Relaxed structures from a DFT study of Y on Hf's site near the interface of monoclinic HfO2(001) on amorphous SiO2

They can include metastable forms and reference structures, such as a clean host or a free molecule. Learned potentials proposed many of the starting structures, and made any amorphous part.

A periodic cell (Hf49O178Si39Y, charge +1), relaxed in HSE06:
267
Lattice="11.4649 0 0 0.1224 11.5557 0 0 0 26.6217" pbc="T T T"
O 10.536 1.828 0.081
O 0.545 4.122 0.056
O 2.885 8.799 0.095
O 7.927 8.82 0.105
O 1.218 6.792 0.238
O 3.555 11.42 0.161
O 6.027 4.994 0.303
O 9.587 5.31 0.524
O 0.571 9.324 0.495
O 2.795 2.332 0.571
O 5.93 6.389 0.649
O 7.377 0.205 0.73
Hf 5.63 11.238 0.821
Hf 10.028 9.01 0.947
Y 3.544 6.797 0.978
Hf 0.769 2.247 1.235
Hf 7.794 4.54 1.244
Hf 9.103 0.767 1.378
Hf 4.582 3.17 1.572
Hf 0.155 5.619 1.592
Hf 2.379 10.121 1.588
O 8.257 2.702 1.701
Hf 6.953 7.856 1.681
O 1.203 0.341 1.801
O 5.773 9.462 1.783
O 3.557 4.833 1.87
O 10.609 7.357 2.022
O 5.424 1.403 2.415
O 10.08 10.655 2.397
O 0.887 3.768 2.56
O 7.833 6.064 2.563
O 3.212 8.415 2.629
O 10.781 1.736 2.719
O 6.266 3.981 2.738
O 8.552 8.598 2.714
O 3.967 10.913 2.738
O 1.64 6.261 2.87
O 10.348 5.111 3.236
O 8.159 0.568 3.29
O 3.463 2.776 3.296
O 5.792 7.43 3.338
O 1.194 9.742 3.271
Hf 0.185 0.002 3.669
Hf 7.117 2.256 3.676
Hf 4.82 9.248 3.746
Hf 2.572 4.608 3.756
Hf 9.517 6.929 3.76
Hf 3.966 0.976 4.082
Hf 8.655 10.282 4.104
Hf 10.838 3.335 4.164
Hf 6.296 5.614 4.222
Hf 1.752 7.937 4.155
O 1.929 0.711 4.436
O 6.64 9.975 4.403
O 8.824 3.054 4.463
O 4.311 5.309 4.523
O 11.229 7.538 4.593
O 5.865 1.284 5.042
O 10.528 10.539 5.049
O 1.28 3.602 5.127
O 8.205 5.911 5.153
O 3.645 8.205 5.173
O 11.138 1.446 5.326
O 4.373 10.671 5.335
O 6.584 3.749 5.358
O 2.059 6.047 5.434
O 8.952 8.367 5.37
O 3.59 1.992 5.928
O 1.357 8.96 5.93
O 8.26 11.258 5.908
O 10.478 4.358 5.962
O 5.94 6.602 6.015
Hf 1.579 1.704 6.304
Hf 6.269 10.924 6.298
Hf 8.471 4.031 6.355
Hf 3.913 6.323 6.404
Hf 10.845 8.599 6.369
Hf 9.889 0.39 6.721
Hf 5.306 2.719 6.741
Hf 0.759 5.034 6.818
Hf 7.696 7.322 6.811
Hf 3.1 9.626 6.773
O 8.947 2.2 7.109
O 6.705 9.097 7.092
O 2.138 11.417 7.058
O 4.377 4.509 7.162
O 11.311 6.833 7.248
O 6.194 1.006 7.655
O 1.643 3.319 7.723
O 10.869 10.252 7.651
O 8.56 5.62 7.779
O 3.99 7.926 7.779
O 0.09 1.259 7.941
O 4.778 10.485 7.931
O 7.01 3.591 7.983
O 9.344 8.165 8.032
O 2.443 5.88 8.052
O 8.814 0.054 8.511
O 4.28 2.406 8.546
O 1.999 9.272 8.518
O 11.148 4.681 8.624
O 6.652 7.005 8.668
Hf 7.903 1.844 8.908
Hf 1.083 11.089 8.891
Hf 3.322 4.181 8.999
Hf 5.661 8.781 8.954
Hf 10.226 6.489 9.087
Hf 4.693 0.568 9.301
Hf 0.155 2.866 9.389
Hf 9.372 9.803 9.377
Hf 7.09 5.179 9.454
Hf 2.487 7.527 9.48
O 2.698 0.236 9.671
O 7.383 9.517 9.725
O 9.628 2.42 9.857
O 5.088 4.866 9.875
O 0.524 7.068 9.939
O 11.253 10.113 10.209
O 6.582 0.826 10.255
O 2.017 3.161 10.313
O 8.959 5.357 10.399
O 4.428 7.718 10.396
O 0.457 0.971 10.547
O 7.333 3.27 10.528
O 5.133 10.211 10.519
O 2.833 5.584 10.653
O 9.69 7.902 10.722
O 4.312 1.604 11.067
O 2.113 8.805 11.118
O 8.967 10.931 11.137
O 11.248 3.841 11.256
Hf 2.312 1.193 11.539
O 6.711 6.092 11.508
Hf 9.213 3.602 11.594
Hf 7.057 10.443 11.613
Hf 4.704 5.9 11.651
Hf 0.113 8.225 11.726
Hf 6.121 2.182 11.803
Hf 10.753 11.51 11.846
Hf 3.856 9.446 11.916
Hf 1.546 4.575 12.053
O 3.024 11.12 12.339
Hf 8.4 7.01 12.393
O 7.507 8.736 12.362
O 5.003 3.845 12.501
O 1.459 6.854 12.598
O 11.012 9.812 12.716
O 9.632 1.634 12.793
O 2.539 2.875 12.85
O 7.205 0.657 12.88
O 7.611 3.054 13.035
O 4.011 7.675 12.998
O 0.702 0.645 13.142
O 9.335 4.925 13.085
O 5.458 10.499 13.096
O 10.473 7.046 13.165
O 3.277 5.368 13.293
O 4.781 1.589 13.594
Si 3.99 3.092 13.556
Si 2.717 6.866 13.611
Si 8.247 1.692 13.65
O 0.45 4.753 13.656
Si 10.568 5.563 13.941
Si 5.044 0.049 14.248
O 1.619 9.835 14.274
O 8.062 6.918 14.359
Si 0.849 11.295 14.475
O 3.869 3.48 15.071
O 2.321 7.421 15.077
O 10.807 11.036 15.057
O 3.936 11.053 15.09
O 8.205 1.687 15.27
O 6.146 0.271 15.392
O 10.392 5.38 15.537
Si 1.633 8.817 15.549
O 9.001 9.104 15.491
O 1.535 0.432 15.713
Si 8.235 7.684 15.752
O 11.553 8.662 15.964
Si 10.365 9.779 15.995
Si 6.892 1.415 16.239
Si 2.914 11.15 16.32
O 6.01 2.777 16.416
O 6.784 7.958 16.377
Si 4.61 3.608 16.488
O 4.757 5.195 16.725
O 2.461 9.625 16.694
O 9.023 6.908 16.965
Si 10.247 5.86 17.072
O 10.195 10.315 17.49
O 3.422 0.363 17.576
O 3.567 3.009 17.551
O 0.153 6.567 17.556
O 4.591 7.75 17.615
O 7.196 0.826 17.709
Si 6.088 8.382 17.752
Si 4.214 6.193 17.889
O 6.283 9.97 17.891
O 2.637 6.049 18.111
O 10.009 4.697 18.214
Si 3.091 1.729 18.393
O 1.513 1.749 18.697
Si 7.024 11.135 18.734
Si 1.207 6.379 18.759
O 6.695 7.74 19.121
Si 10.054 10.607 19.056
O 5.02 5.699 19.197
O 10.754 0.391 19.398
O 8.464 10.731 19.373
O 1.301 7.719 19.637
O 3.971 1.757 19.728
Si 10.723 4.392 19.67
O 0.68 5.168 19.687
Si 0.383 1.487 19.83
O 10.738 9.412 19.916
O 5.974 11.46 19.915
O 11.005 2.844 19.984
Si 6.183 6.483 19.986
O 7.423 5.508 20.264
Si 0.709 8.929 20.494
O 1.815 10.124 20.461
Si 4.811 0.824 20.731
O 9.824 4.902 20.919
O 1.169 1.008 21.187
O 5.503 6.902 21.404
Si 8.345 5.059 21.506
O 3.662 0.004 21.571
O 5.779 1.754 21.619
Si 2.182 11.249 21.578
O 5.231 4.279 21.923
O 7.75 3.645 22.087
O 0.517 8.502 22.052
Si 6.243 3.093 22.364
Si 5.025 5.79 22.474
O 8.301 6.237 22.648
O 3.519 5.952 22.967
O 1.682 10.637 23.021
Si 0.73 9.351 23.405
O 5.976 5.93 23.782
O 6.115 2.707 23.941
Si 7.388 6.655 23.93
O 10.757 9.805 23.985
O 7.143 8.219 24.236
O 10.198 0.71 24.332
O 11.386 2.982 24.41
O 1.677 4.902 24.355
Si 3.201 5.4 24.466
O 8.266 10.478 24.527
O 1.338 8.434 24.59
O 3.743 1.537 24.752
O 4.071 4.074 24.816
O 10.651 5.442 24.758
Si 9.808 10.797 24.802
Si 4.882 2.715 24.965
Si 0.366 4.397 25.059
Si 11.177 1.617 25.194
O 8.124 6.043 25.251
Si 7.272 9.444 25.294
O 3.504 6.471 25.566
O 1.217 1.078 25.675
Si 9.651 6.203 25.746
O 5.933 10.193 25.755
Si 2.835 1.158 26.02
O 10.131 7.693 26.014
Si 1.436 8.262 26.182
O 9.938 10.794 26.433
O 5.417 2.429 26.478

A periodic cell (Hf49O178Si39Y, charge +1), relaxed in HSE06:
267
Lattice="11.4649 0 0 0.1224 11.5557 0 0 0 26.6217" pbc="T T T"
O 0.551 4.094 0.043
O 10.553 1.808 0.057
O 5.82 3.969 0.059
O 2.93 8.724 0.113
O 1.228 6.737 0.217
O 7.943 8.841 0.163
O 3.559 11.352 0.173
O 2.826 2.294 0.527
O 0.599 9.282 0.488
O 9.508 5.268 0.597
O 7.329 0.192 0.732
O 6.145 6.306 0.795
Y 3.84 6.79 0.909
Hf 5.608 11.118 0.873
Hf 10.035 8.993 0.959
Hf 0.756 2.235 1.236
Hf 7.568 4.648 1.164
Hf 9.05 0.806 1.367
Hf 4.487 3.156 1.608
Hf 0.175 5.616 1.595
Hf 2.376 10.061 1.603
O 8.154 2.758 1.669
Hf 6.992 7.806 1.739
O 1.229 0.333 1.792
O 5.715 9.352 1.774
O 3.528 4.861 1.866
O 10.634 7.343 2.025
O 5.368 1.395 2.328
O 10.074 10.691 2.384
O 0.908 3.743 2.553
O 3.217 8.37 2.645
O 10.771 1.745 2.697
O 6.184 4.029 2.732
O 7.869 6.029 2.653
O 8.631 8.602 2.746
O 3.985 10.88 2.731
O 1.59 6.246 2.927
O 8.144 0.594 3.271
O 3.458 2.791 3.331
O 10.414 5.127 3.291
O 1.19 9.731 3.269
O 5.824 7.435 3.41
Hf 7.134 2.31 3.63
Hf 0.18 0.002 3.653
Hf 2.561 4.64 3.78
Hf 9.535 6.917 3.779
Hf 4.817 9.217 3.768
Hf 3.967 0.958 4.076
Hf 8.667 10.29 4.089
Hf 10.844 3.342 4.163
Hf 6.313 5.614 4.25
Hf 1.753 7.924 4.169
O 1.932 0.704 4.427
O 6.643 9.994 4.372
O 8.826 3.064 4.455
O 4.309 5.329 4.532
O 11.236 7.554 4.613
O 5.863 1.3 4.991
O 10.534 10.544 5.039
O 1.285 3.608 5.134
O 8.224 5.915 5.202
O 3.649 8.201 5.197
O 11.144 1.442 5.314
O 4.375 10.671 5.333
O 6.593 3.75 5.351
O 8.954 8.375 5.39
O 2.061 6.053 5.458
O 3.594 1.97 5.928
O 1.362 8.969 5.938
O 8.265 11.264 5.896
O 10.484 4.336 5.984
O 5.948 6.587 6.054
Hf 1.581 1.702 6.299
Hf 6.279 10.928 6.281
Hf 8.476 4.036 6.364
Hf 3.921 6.322 6.42
Hf 10.849 8.601 6.377
Hf 9.892 0.393 6.714
Hf 5.308 2.715 6.724
Hf 0.759 5.032 6.829
Hf 7.708 7.325 6.824
Hf 3.102 9.628 6.782
O 8.949 2.198 7.106
O 6.702 9.102 7.084
O 2.139 11.42 7.061
O 4.371 4.497 7.158
O 11.311 6.833 7.258
O 6.198 1.008 7.633
O 1.647 3.314 7.726
O 10.87 10.26 7.651
O 8.568 5.617 7.805
O 3.991 7.929 7.795
O 0.09 1.262 7.936
O 4.781 10.489 7.931
O 7.011 3.593 7.979
O 9.35 8.167 8.047
O 2.45 5.877 8.064
O 8.813 0.055 8.505
O 4.289 2.403 8.541
O 1.998 9.274 8.525
O 11.157 4.685 8.639
O 6.663 7.015 8.685
Hf 7.905 1.847 8.902
Hf 1.083 11.091 8.89
Hf 3.328 4.176 9
Hf 5.662 8.785 8.956
Hf 10.23 6.491 9.098
Hf 4.694 0.568 9.294
Hf 0.158 2.864 9.389
Hf 9.372 9.811 9.376
Hf 7.096 5.182 9.457
Hf 2.49 7.527 9.487
O 2.7 0.234 9.673
O 7.385 9.523 9.725
O 9.629 2.422 9.855
O 5.092 4.87 9.872
O 0.528 7.071 9.949
O 6.582 0.829 10.245
O 11.253 10.116 10.211
O 2.02 3.159 10.315
O 8.962 5.364 10.417
O 4.431 7.721 10.405
O 0.459 0.972 10.544
O 7.336 3.272 10.524
O 5.135 10.211 10.521
O 2.837 5.582 10.656
O 9.694 7.903 10.732
O 4.313 1.604 11.065
O 2.115 8.81 11.124
O 8.965 10.937 11.136
O 11.251 3.836 11.262
Hf 2.315 1.192 11.537
O 6.713 6.091 11.514
Hf 9.217 3.603 11.595
Hf 7.058 10.442 11.612
Hf 4.707 5.902 11.65
Hf 0.116 8.229 11.733
Hf 6.122 2.184 11.795
Hf 10.751 11.513 11.842
Hf 3.858 9.447 11.919
Hf 1.548 4.575 12.052
O 3.028 11.123 12.348
Hf 8.408 7.007 12.389
O 7.512 8.735 12.362
O 5.003 3.843 12.495
O 1.463 6.855 12.598
O 11.008 9.818 12.719
O 9.63 1.636 12.795
O 2.538 2.874 12.849
O 7.203 0.66 12.878
O 7.608 3.057 13.03
O 4.012 7.678 13.005
O 0.698 0.641 13.139
O 9.342 4.92 13.092
O 5.463 10.499 13.097
O 10.479 7.043 13.17
O 3.281 5.369 13.291
O 4.777 1.589 13.595
Si 8.243 1.697 13.647
Si 3.991 3.093 13.55
Si 2.72 6.865 13.611
O 0.459 4.755 13.661
Si 10.574 5.56 13.945
Si 5.043 0.049 14.246
O 1.613 9.823 14.271
O 8.078 6.917 14.361
Si 0.842 11.285 14.467
O 3.871 3.493 15.062
O 2.318 7.412 15.08
O 3.941 11.039 15.09
O 10.805 11.03 15.066
O 8.198 1.7 15.267
O 6.142 0.281 15.392
O 10.396 5.371 15.542
Si 1.626 8.806 15.547
O 8.994 9.109 15.513
O 1.535 0.426 15.698
Si 8.244 7.677 15.755
O 11.546 8.651 15.963
Si 10.366 9.775 16.006
Si 6.887 1.428 16.235
Si 2.907 11.14 16.307
O 5.996 2.781 16.425
O 6.787 7.933 16.375
Si 4.595 3.611 16.487
O 4.751 5.194 16.74
O 2.451 9.618 16.691
O 9.036 6.907 16.971
Si 10.256 5.855 17.075
O 3.532 3.008 17.531
O 10.216 10.306 17.506
O 3.399 0.359 17.567
O 0.17 6.553 17.555
O 4.587 7.765 17.599
O 7.2 0.844 17.707
Si 6.081 8.406 17.726
O 6.28 9.996 17.823
Si 4.226 6.208 17.895
O 2.655 6.057 18.144
O 10.014 4.699 18.227
Si 3.05 1.727 18.367
O 1.475 1.744 18.685
Si 7.015 11.137 18.703
Si 1.213 6.377 18.767
O 6.683 7.821 19.123
Si 10.042 10.602 19.068
O 5.059 5.743 19.197
O 10.723 0.395 19.423
O 8.445 10.719 19.357
O 1.281 7.719 19.644
O 3.928 1.751 19.703
Si 10.73 4.399 19.682
O 0.694 5.159 19.692
Si 0.363 1.486 19.838
O 10.722 9.417 19.946
O 5.941 11.436 19.875
O 10.996 2.849 20.009
Si 6.199 6.557 19.989
O 7.465 5.621 20.276
Si 0.697 8.926 20.509
O 1.806 10.119 20.465
Si 4.787 0.815 20.68
O 9.844 4.934 20.932
O 1.164 1.003 21.187
O 5.504 6.96 21.408
O 5.772 1.782 21.512
Si 8.362 5.101 21.506
O 3.659 0.012 21.564
Si 2.177 11.243 21.578
O 5.209 4.328 21.826
O 7.737 3.662 21.993
O 0.53 8.492 22.069
Si 6.225 3.134 22.227
Si 5 5.822 22.434
O 8.297 6.202 22.716
O 3.484 5.99 22.907
O 1.696 10.626 23.027
Si 0.756 9.33 23.428
O 6.066 2.74 23.806
O 5.932 5.888 23.764
Si 7.353 6.587 23.988
O 10.787 9.777 24.02
O 10.202 0.683 24.324
O 1.554 5.05 24.313
O 7.142 8.147 24.318
O 11.462 2.944 24.392
Si 3.112 5.408 24.379
O 8.277 10.42 24.534
O 3.845 3.957 24.578
O 1.386 8.412 24.603
Si 4.793 2.721 24.747
O 3.852 1.401 24.808
O 10.53 5.338 24.798
Si 9.816 10.768 24.814
Si 0.328 4.387 25.058
Si 11.199 1.583 25.175
O 8.038 5.916 25.315
Si 7.286 9.405 25.34
O 3.574 6.345 25.544
O 1.243 1.016 25.633
Si 9.577 6.126 25.811
O 5.929 10.144 25.767
Si 2.837 1.076 26.028
O 10.062 7.623 26.04
Si 1.476 8.203 26.199
O 5.484 2.607 26.305
O 9.941 10.783 26.439

A periodic cell (Hf49O178Si39Y, net moment 1 μB), relaxed in HSE06:
267
Lattice="11.4649 0 0 0.1224 11.5557 0 0 0 26.6217" pbc="T T T"
O 10.464 1.842 0.081
O 0.496 4.087 0.061
O 5.951 4.097 0.135
O 2.915 8.696 0.108
O 7.923 8.87 0.124
O 3.451 11.337 0.103
O 1.165 6.729 0.187
O 2.738 2.283 0.506
O 0.6 9.29 0.485
O 9.553 5.328 0.585
O 7.383 0.217 0.689
Hf 5.62 11.318 0.696
O 6.111 6.4 0.784
Y 3.827 6.779 0.938
Hf 10.032 9.032 0.953
Hf 0.728 2.245 1.222
Hf 7.599 4.682 1.2
Hf 9.055 0.851 1.393
Hf 4.544 3.101 1.463
Hf 0.159 5.627 1.592
Hf 2.376 10.087 1.568
O 8.175 2.797 1.703
Hf 6.945 7.918 1.714
O 5.723 9.521 1.745
O 1.177 0.335 1.786
O 3.555 4.812 1.802
O 10.634 7.379 2.024
O 5.426 1.435 2.392
O 10.071 10.727 2.383
O 0.893 3.764 2.547
O 7.85 6.124 2.647
O 3.222 8.414 2.629
O 10.764 1.769 2.719
O 8.614 8.658 2.725
O 3.907 10.956 2.741
O 6.21 4.075 2.755
O 1.635 6.262 2.885
O 8.135 0.63 3.286
O 3.465 2.791 3.258
O 10.395 5.156 3.288
O 1.186 9.747 3.263
O 5.792 7.503 3.385
Hf 0.19 0.016 3.644
Hf 7.11 2.351 3.64
Hf 2.598 4.622 3.71
Hf 4.808 9.305 3.718
Hf 9.525 6.962 3.755
Hf 3.968 1.008 4.06
Hf 1.763 7.942 4.144
Hf 8.659 10.334 4.077
Hf 10.847 3.369 4.156
Hf 6.312 5.672 4.213
O 1.925 0.746 4.428
O 6.643 10.028 4.384
O 8.828 3.095 4.467
O 4.309 5.366 4.502
O 11.241 7.574 4.602
O 5.863 1.334 5.027
O 10.528 10.567 5.038
O 1.294 3.635 5.116
O 8.222 5.943 5.192
O 3.65 8.244 5.175
O 11.139 1.472 5.324
O 4.376 10.709 5.331
O 6.587 3.792 5.356
O 2.063 6.081 5.441
O 8.954 8.399 5.378
O 3.588 2.029 5.915
O 1.364 8.993 5.926
O 8.266 11.294 5.903
O 10.49 4.365 5.983
O 5.947 6.629 6.035
Hf 1.581 1.734 6.282
Hf 8.479 4.064 6.345
Hf 6.278 10.958 6.271
Hf 3.92 6.355 6.386
Hf 10.853 8.627 6.353
Hf 9.895 0.42 6.702
Hf 5.311 2.746 6.714
Hf 0.77 5.063 6.8
Hf 7.708 7.35 6.806
Hf 3.105 9.655 6.754
O 8.95 2.225 7.109
O 4.373 4.533 7.149
O 6.71 9.13 7.087
O 2.141 11.448 7.053
O 11.311 6.858 7.247
O 6.2 1.037 7.643
O 10.873 10.285 7.644
O 1.649 3.349 7.719
O 8.57 5.646 7.799
O 3.993 7.957 7.778
O 0.094 1.289 7.939
O 4.783 10.516 7.923
O 7.014 3.622 7.978
O 9.352 8.192 8.039
O 2.45 5.909 8.052
O 8.817 0.078 8.507
O 4.285 2.429 8.536
O 2.003 9.299 8.513
O 11.161 4.709 8.632
O 6.658 7.033 8.676
Hf 7.906 1.869 8.891
Hf 5.664 8.807 8.935
Hf 1.086 11.114 8.873
Hf 3.326 4.203 8.979
Hf 10.232 6.51 9.079
Hf 4.7 0.592 9.28
Hf 0.161 2.89 9.374
Hf 7.1 5.204 9.442
Hf 9.377 9.834 9.359
Hf 2.491 7.551 9.461
O 2.705 0.254 9.666
O 7.39 9.533 9.724
O 9.632 2.442 9.853
O 5.095 4.89 9.865
O 0.53 7.096 9.933
O 6.586 0.842 10.243
O 11.255 10.133 10.201
O 2.022 3.177 10.308
O 8.961 5.38 10.414
O 4.428 7.738 10.393
O 0.463 0.99 10.544
O 7.336 3.289 10.522
O 5.138 10.227 10.509
O 2.836 5.597 10.644
O 9.697 7.911 10.733
O 4.317 1.619 11.061
O 2.112 8.827 11.114
O 8.969 10.949 11.133
O 11.253 3.858 11.257
Hf 2.321 1.205 11.524
O 6.714 6.114 11.515
Hf 9.218 3.619 11.584
Hf 4.709 5.919 11.632
Hf 7.063 10.45 11.6
Hf 0.118 8.239 11.719
Hf 6.128 2.195 11.787
Hf 10.757 11.524 11.832
Hf 3.856 9.459 11.9
Hf 1.554 4.586 12.036
O 3.026 11.135 12.34
Hf 8.415 7.021 12.382
O 7.524 8.749 12.368
O 5.01 3.852 12.491
O 1.465 6.864 12.584
O 11.013 9.828 12.711
O 9.634 1.641 12.791
O 2.542 2.884 12.844
O 7.203 0.665 12.871
O 7.613 3.063 13.031
O 4.009 7.697 12.998
O 0.693 0.645 13.149
O 9.349 4.927 13.092
O 5.459 10.5 13.085
O 10.486 7.053 13.174
O 3.288 5.381 13.279
Si 3.997 3.099 13.541
O 4.783 1.593 13.59
Si 8.246 1.698 13.638
Si 2.721 6.874 13.596
O 0.471 4.766 13.655
Si 10.584 5.566 13.941
Si 5.037 0.049 14.231
O 1.607 9.819 14.27
O 8.085 6.921 14.362
Si 0.831 11.278 14.467
O 3.884 3.49 15.058
O 2.315 7.406 15.071
O 10.793 11.014 15.064
O 3.927 11.055 15.074
O 8.198 1.679 15.26
O 6.138 0.253 15.38
O 10.41 5.363 15.541
Si 1.625 8.799 15.541
O 8.98 9.098 15.555
O 1.518 0.407 15.714
Si 8.242 7.653 15.77
O 11.546 8.642 15.965
Si 10.364 9.765 16.014
Si 6.891 1.39 16.228
Si 2.905 11.13 16.303
O 6.004 2.746 16.428
O 6.783 7.858 16.409
Si 4.607 3.584 16.484
O 4.761 5.166 16.748
O 2.464 9.602 16.681
O 9.044 6.882 16.979
Si 10.265 5.834 17.078
O 3.547 2.977 17.527
O 10.24 10.312 17.511
O 3.417 0.332 17.566
O 0.171 6.541 17.565
O 7.207 0.782 17.69
O 4.591 7.71 17.655
Si 6.102 8.316 17.78
Si 4.215 6.15 17.918
O 6.336 9.901 17.875
O 2.64 6.002 18.144
O 10.023 4.678 18.231
Si 3.091 1.698 18.381
O 1.518 1.719 18.707
Si 7.043 11.089 18.712
Si 1.211 6.364 18.78
Si 10.074 10.591 19.077
O 5.019 5.644 19.222
O 6.685 7.686 19.168
O 10.758 0.379 19.438
O 8.479 10.708 19.373
O 1.321 7.718 19.632
O 3.992 1.73 19.702
Si 10.72 4.378 19.698
O 0.663 5.178 19.729
Si 0.399 1.47 19.854
O 10.752 9.395 19.937
O 5.962 11.393 19.869
O 11.03 2.833 20.001
Si 6.17 6.424 20.032
O 7.406 5.446 20.317
Si 0.731 8.918 20.507
O 1.827 10.12 20.46
Si 4.832 0.783 20.694
O 9.806 4.857 20.947
O 1.196 0.995 21.205
O 5.472 6.824 21.445
O 5.844 1.699 21.541
Si 8.334 5.006 21.562
Si 2.208 11.232 21.588
O 3.812 11.539 21.554
O 5.239 4.193 21.941
O 0.56 8.48 22.06
O 7.753 3.588 22.155
Si 6.247 3.005 22.376
Si 5.015 5.695 22.512
O 8.282 6.182 22.698
O 3.507 5.807 23.001
O 1.732 10.605 23.026
Si 0.77 9.327 23.421
O 5.963 5.836 23.818
O 6.038 2.517 23.916
Si 7.365 6.58 23.991
O 10.802 9.813 23.968
O 10.118 0.704 24.311
O 7.114 8.141 24.288
O 11.283 2.98 24.41
O 1.651 4.802 24.365
Si 3.188 5.239 24.499
O 8.287 10.391 24.48
O 3.544 1.407 24.616
O 1.37 8.405 24.599
O 4.03 3.885 24.837
O 10.635 5.461 24.791
Si 9.811 10.764 24.79
Si 4.773 2.473 24.901
Si 0.313 4.375 25.076
Si 11.082 1.611 25.191
O 8.098 5.951 25.302
Si 7.279 9.412 25.297
O 3.53 6.309 25.587
O 1.106 1.043 25.664
O 5.94 10.205 25.686
Si 9.626 6.19 25.803
Si 2.729 1.077 25.973
O 10.061 7.702 26.019
Si 1.459 8.195 26.197
O 5.22 1.91 26.391
O 9.957 10.78 26.408
